Relaxed structures: R-3m Ba3P2O8(0001) on F-43m GaP(110)

4 cells of Ba3P2O8(0001) on 5 of GaP(110), with [1-210] along [001]; the film is strained by −0.5% and −2.5% in the plane and +1.4% along its normal. The learned potential PET-MAD placed the film on the substrate, for up to three pairs of terminations. DFT then relaxed up to 6 Å on each side of the interface, with the rest of the substrate held and the rest of the film rigid, and the same atoms of each slab alone.

The interface (36 Ba, 50 Ga, 96 O and 74 P atoms), relaxed in r2SCAN+rVV10:
256
Lattice="0 5.4344 0 -19.2136 0 0 0 0 53.76" pbc="T T F"
P -15.377 1.202 6.901
P -11.534 1.202 6.901
P -7.692 1.202 6.901
P -3.849 1.202 6.901
P -0.006 1.202 6.901
Ga -17.298 2.338 7.501
Ga -13.455 2.338 7.501
Ga -9.613 2.338 7.501
Ga -5.77 2.338 7.501
Ga -1.927 2.338 7.501
Ga -15.371 0.001 8.95
Ga -11.529 0.001 8.95
Ga -7.686 0.001 8.95
Ga -3.843 0.001 8.95
Ga 0 0.001 8.95
P -17.294 4.078 9.036
P -13.452 4.078 9.036
P -9.609 4.078 9.036
P -5.766 4.078 9.036
P -1.923 4.078 9.036
P -15.371 1.336 10.927
P -11.529 1.336 10.927
P -7.686 1.336 10.927
P -3.843 1.336 10.927
P -0.001 1.336 10.927
Ga -17.291 2.704 10.965
Ga -13.448 2.704 10.965
Ga -9.606 2.704 10.965
Ga -5.763 2.704 10.965
Ga -1.92 2.704 10.965
Ga -15.371 0 12.863
Ga -11.528 0 12.863
Ga -7.685 0 12.863
Ga -3.843 0 12.863
Ga 0 0 12.863
P -17.292 4.076 12.863
P -13.45 4.076 12.863
P -9.607 4.076 12.863
P -5.764 4.076 12.863
P -1.921 4.076 12.863
P -15.371 1.359 14.785
P -11.528 1.359 14.785
P -7.685 1.359 14.785
P -3.843 1.359 14.785
P 0 1.359 14.785
Ga -17.292 2.717 14.785
Ga -13.45 2.717 14.785
Ga -9.607 2.717 14.785
Ga -5.764 2.717 14.785
Ga -1.921 2.717 14.785
Ga -15.371 0 16.706
Ga -11.528 0 16.706
Ga -7.685 0 16.706
Ga -3.843 0 16.706
Ga 0 0 16.706
P -17.292 4.076 16.706
P -13.45 4.076 16.706
P -9.607 4.076 16.706
P -5.764 4.076 16.706
P -1.921 4.076 16.706
P -15.371 1.359 18.627
P -11.528 1.359 18.627
P -7.685 1.359 18.627
P -3.843 1.359 18.627
P 0 1.359 18.627
Ga -17.292 2.717 18.627
Ga -13.45 2.717 18.627
Ga -9.607 2.717 18.627
Ga -5.764 2.717 18.627
Ga -1.921 2.717 18.627
Ga -15.367 5.421 20.527
Ga -11.529 5.428 20.538
Ga -7.692 5.421 20.53
Ga -3.843 5.428 20.543
Ga -0.001 5.428 20.542
P -17.292 4.059 20.566
P -13.447 4.055 20.567
P -9.612 4.054 20.569
P -5.766 4.059 20.566
P -1.923 4.059 20.567
P -15.359 1.369 22.453
P -11.532 1.36 22.481
P -7.702 1.368 22.458
P -3.842 1.37 22.482
P -0.002 1.371 22.48
Ga -17.287 2.721 22.536
Ga -5.772 2.719 22.533
Ga -1.923 2.742 22.549
Ga -13.441 2.737 22.554
Ga -9.62 2.735 22.555
Ga -15.349 5.046 23.953
Ga -19.192 5.08 24.036
Ga -11.535 5.053 24.02
Ga -7.713 5.051 23.969
Ga -3.866 5.084 24.045
P -17.274 3.912 24.582
P -13.45 3.908 24.62
P -9.616 3.911 24.618
P -5.786 3.909 24.577
P -1.922 3.956 24.583
Ba -11.394 2.43 27.647
Ba -1.79 2.393 27.684
Ba -16.201 5.094 27.722
Ba -6.606 5.098 27.732
O -13.738 0.938 28.069
O -4.125 0.915 28.055
O -18.535 1.138 28.074
O -8.941 1.151 28.081
O -18.535 3.642 28.124
O -8.93 3.652 28.148
O -4.118 3.849 28.11
O -13.727 3.87 28.135
O -11.564 5.134 28.085
O -1.951 5.109 28.137
O -16.365 2.386 28.176
O -6.766 2.388 28.184
P -13.01 5.138 28.641
P -3.411 5.111 28.645
P -17.829 2.381 28.665
P -8.229 2.385 28.68
O -17.887 2.35 30.206
O -8.279 2.344 30.221
Ba -14.586 2.383 30.195
Ba -4.981 2.378 30.195
Ba -9.825 5.135 30.193
O -3.452 5.147 30.187
Ba -0.201 5.12 30.194
O -13.003 5.175 30.183
O -11.407 2.419 30.253
O -1.807 2.406 30.268
O -16.192 5.098 30.271
O -6.593 5.098 30.273
P -11.413 2.408 31.793
P -1.806 2.4 31.806
P -16.211 5.106 31.811
P -6.608 5.104 31.812
O -15.49 0.929 32.342
O -5.884 0.927 32.342
O -10.693 1.15 32.328
O -1.083 1.142 32.336
O -12.87 2.405 32.316
O -3.263 2.399 32.331
O -10.691 3.662 32.335
O -1.081 3.656 32.34
O -15.488 3.849 32.345
O -5.883 3.848 32.344
O -17.671 5.106 32.321
O -8.068 5.106 32.324
Ba -17.829 2.396 32.874
Ba -8.223 2.396 32.874
Ba -13.026 5.113 32.874
Ba -3.419 5.113 32.874
Ba -14.632 2.394 34.627
Ba -5.025 2.394 34.627
Ba -9.828 5.111 34.627
Ba -0.222 5.111 34.627
O -16.964 0.932 35.171
O -7.357 0.932 35.171
O -12.153 1.141 35.167
O -2.546 1.141 35.167
O -9.977 2.389 35.189
O -0.37 2.389 35.189
O -12.161 3.65 35.171
O -2.554 3.65 35.171
O -16.956 3.859 35.167
O -7.35 3.859 35.167
O -14.781 5.106 35.189
O -5.174 5.106 35.189
P -11.435 2.396 35.713
P -1.828 2.396 35.713
P -16.238 5.113 35.713
P -6.631 5.113 35.713
O -11.448 2.396 37.247
O -1.841 2.396 37.247
O -16.251 5.113 37.247
O -6.644 5.113 37.247
Ba -17.832 2.395 37.281
O -14.604 2.39 37.315
Ba -8.226 2.395 37.281
O -4.997 2.39 37.315
Ba -13.029 5.112 37.281
O -9.801 5.108 37.315
Ba -3.422 5.112 37.281
O -0.194 5.108 37.315
P -14.62 2.392 38.848
P -5.013 2.392 38.848
P -9.816 5.11 38.848
P -0.21 5.11 38.848
O -18.704 0.929 39.394
O -9.098 0.929 39.394
O -13.896 1.138 39.393
O -4.289 1.138 39.393
O -16.078 2.401 39.369
O -6.471 2.401 39.369
O -13.901 3.646 39.394
O -4.294 3.646 39.394
O -18.699 3.855 39.393
O -9.092 3.855 39.393
O -11.274 5.119 39.369
O -1.668 5.119 39.369
Ba -11.425 2.396 39.935
Ba -1.818 2.396 39.935
Ba -16.228 5.113 39.935
Ba -6.622 5.113 39.935
Ba -17.834 2.394 41.688
Ba -8.227 2.394 41.688
Ba -13.031 5.111 41.688
Ba -3.424 5.111 41.688
O -10.56 0.932 42.232
O -0.953 0.932 42.232
O -15.355 1.141 42.228
O -5.748 1.141 42.228
O -15.363 3.65 42.232
O -5.756 3.65 42.232
O -10.552 3.859 42.228
O -0.945 3.859 42.228
O -13.18 2.389 42.251
O -3.573 2.389 42.251
O -17.983 5.106 42.251
O -8.376 5.106 42.251
P -14.637 2.396 42.768
P -5.03 2.396 42.768
P -9.834 5.113 42.768
P -0.227 5.113 42.768
O -17.803 2.387 44.341
O -14.65 2.394 44.306
O -8.196 2.387 44.341
O -5.043 2.394 44.306
O -13 5.104 44.341
O -9.847 5.111 44.306
O -3.393 5.104 44.341
O -0.24 5.111 44.306
Ba -11.438 2.399 44.363
Ba -1.831 2.399 44.363
Ba -16.242 5.116 44.363
Ba -6.635 5.116 44.363
P -17.83 2.394 45.883
P -8.223 2.394 45.883
P -13.026 5.111 45.883
P -3.42 5.111 45.883
O -12.316 0.929 46.436
O -2.709 0.929 46.436
O -17.115 1.147 46.444
O -7.509 1.147 46.444
O -9.678 2.394 46.404
O -0.071 2.394 46.404
O -17.119 3.647 46.436
O -7.512 3.647 46.436
O -12.312 3.865 46.444
O -2.705 3.865 46.444
O -14.481 5.112 46.404
O -4.875 5.112 46.404
Ba -14.645 2.396 46.878
Ba -5.038 2.396 46.878
Ba -9.841 5.113 46.878
Ba -0.234 5.113 46.878

The strained slab of R-3m Ba3P2O8(0001) alone (36 Ba, 96 O and 24 P atoms), relaxed in r2SCAN+rVV10:
156
Lattice="0 5.4344 0 -19.2136 0 0 0 0 33.6" pbc="T T F"
Ba -11.402 2.396 7.214
Ba -1.795 2.396 7.214
Ba -16.206 5.113 7.213
Ba -6.599 5.113 7.213
O -13.735 0.929 7.624
O -4.128 0.929 7.625
O -18.538 1.146 7.622
O -8.931 1.146 7.622
O -18.538 3.646 7.625
O -8.931 3.646 7.625
O -13.734 3.862 7.623
O -4.127 3.863 7.622
O -16.369 2.397 7.668
O -6.763 2.397 7.668
O -11.566 5.114 7.668
O -1.959 5.114 7.668
P -17.827 2.396 8.184
P -8.22 2.396 8.184
P -13.024 5.113 8.184
P -3.417 5.113 8.184
O -17.86 2.393 9.725
Ba -14.606 2.396 9.716
O -8.254 2.393 9.725
Ba -4.999 2.397 9.716
O -13.057 5.112 9.725
Ba -9.802 5.115 9.716
O -3.45 5.111 9.725
Ba -0.196 5.115 9.716
O -11.403 2.394 9.774
O -1.796 2.394 9.774
O -16.206 5.112 9.774
O -6.599 5.112 9.774
P -11.413 2.396 11.315
P -1.806 2.396 11.315
P -16.216 5.113 11.315
P -6.609 5.112 11.315
O -15.494 0.934 11.849
O -5.887 0.935 11.849
O -10.69 1.14 11.85
O -1.083 1.14 11.85
O -12.871 2.396 11.833
O -3.264 2.396 11.833
O -10.69 3.652 11.849
O -1.083 3.652 11.849
O -15.493 3.857 11.849
O -5.886 3.857 11.85
O -17.674 5.113 11.833
O -8.067 5.113 11.833
Ba -17.831 2.396 12.391
Ba -8.224 2.396 12.391
Ba -13.028 5.113 12.391
Ba -3.421 5.113 12.391
Ba -14.633 2.394 14.144
Ba -5.027 2.394 14.144
Ba -9.83 5.112 14.144
Ba -0.223 5.112 14.144
O -16.966 0.933 14.688
O -7.359 0.933 14.688
O -12.155 1.142 14.683
O -2.548 1.142 14.683
O -9.979 2.389 14.706
O -0.372 2.389 14.706
O -12.163 3.65 14.688
O -2.556 3.65 14.688
O -16.958 3.859 14.683
O -7.351 3.859 14.683
O -14.782 5.106 14.706
O -5.176 5.106 14.706
P -11.437 2.396 15.23
P -1.83 2.396 15.23
P -16.24 5.113 15.23
P -6.633 5.113 15.23
Ba -17.834 2.395 16.797
O -14.606 2.391 16.832
O -11.449 2.396 16.764
Ba -8.227 2.395 16.797
O -4.999 2.391 16.832
O -1.843 2.396 16.764
O -16.253 5.113 16.764
Ba -13.031 5.113 16.797
O -9.802 5.108 16.832
O -6.646 5.113 16.764
Ba -3.424 5.113 16.797
O -0.196 5.108 16.832
P -14.621 2.393 18.365
P -5.015 2.393 18.365
P -9.818 5.11 18.365
P -0.211 5.11 18.365
O -18.706 0.929 18.911
O -9.099 0.929 18.911
O -13.897 1.139 18.91
O -4.291 1.139 18.91
O -16.079 2.402 18.886
O -6.473 2.402 18.886
O -13.903 3.647 18.911
O -4.296 3.647 18.911
O -18.701 3.856 18.91
O -9.094 3.856 18.91
O -11.276 5.119 18.886
O -1.669 5.119 18.886
Ba -11.427 2.396 19.452
Ba -1.82 2.396 19.452
Ba -16.23 5.113 19.452
Ba -6.623 5.113 19.452
Ba -17.836 2.394 21.205
Ba -8.229 2.394 21.205
Ba -13.032 5.112 21.205
Ba -3.426 5.112 21.205
O -10.561 0.933 21.749
O -0.955 0.933 21.749
O -15.357 1.142 21.745
O -5.75 1.142 21.745
O -15.365 3.65 21.749
O -5.758 3.65 21.749
O -10.554 3.859 21.745
O -0.947 3.859 21.745
O -13.181 2.389 21.767
O -3.574 2.389 21.767
O -17.985 5.106 21.767
O -8.378 5.106 21.767
P -14.639 2.396 22.284
P -5.032 2.396 22.284
P -9.835 5.113 22.284
P -0.229 5.113 22.284
O -14.652 2.394 23.823
O -5.045 2.394 23.823
O -9.849 5.112 23.823
O -0.242 5.112 23.823
O -17.805 2.387 23.858
Ba -11.44 2.4 23.879
O -8.198 2.387 23.858
Ba -1.833 2.4 23.879
Ba -16.243 5.117 23.879
O -13.002 5.104 23.858
Ba -6.636 5.117 23.879
O -3.395 5.104 23.858
P -17.831 2.394 25.4
P -8.225 2.394 25.4
P -13.028 5.112 25.4
P -3.421 5.112 25.4
O -9.68 2.395 25.92
O -0.073 2.395 25.92
O -14.483 5.112 25.92
O -4.876 5.112 25.92
O -12.317 0.93 25.953
O -2.711 0.93 25.953
O -17.117 1.148 25.961
O -7.51 1.148 25.961
O -17.121 3.647 25.953
O -7.514 3.647 25.953
O -12.314 3.865 25.961
O -2.707 3.865 25.961
Ba -14.646 2.396 26.395
Ba -5.039 2.396 26.395
Ba -9.843 5.113 26.395
Ba -0.236 5.113 26.395
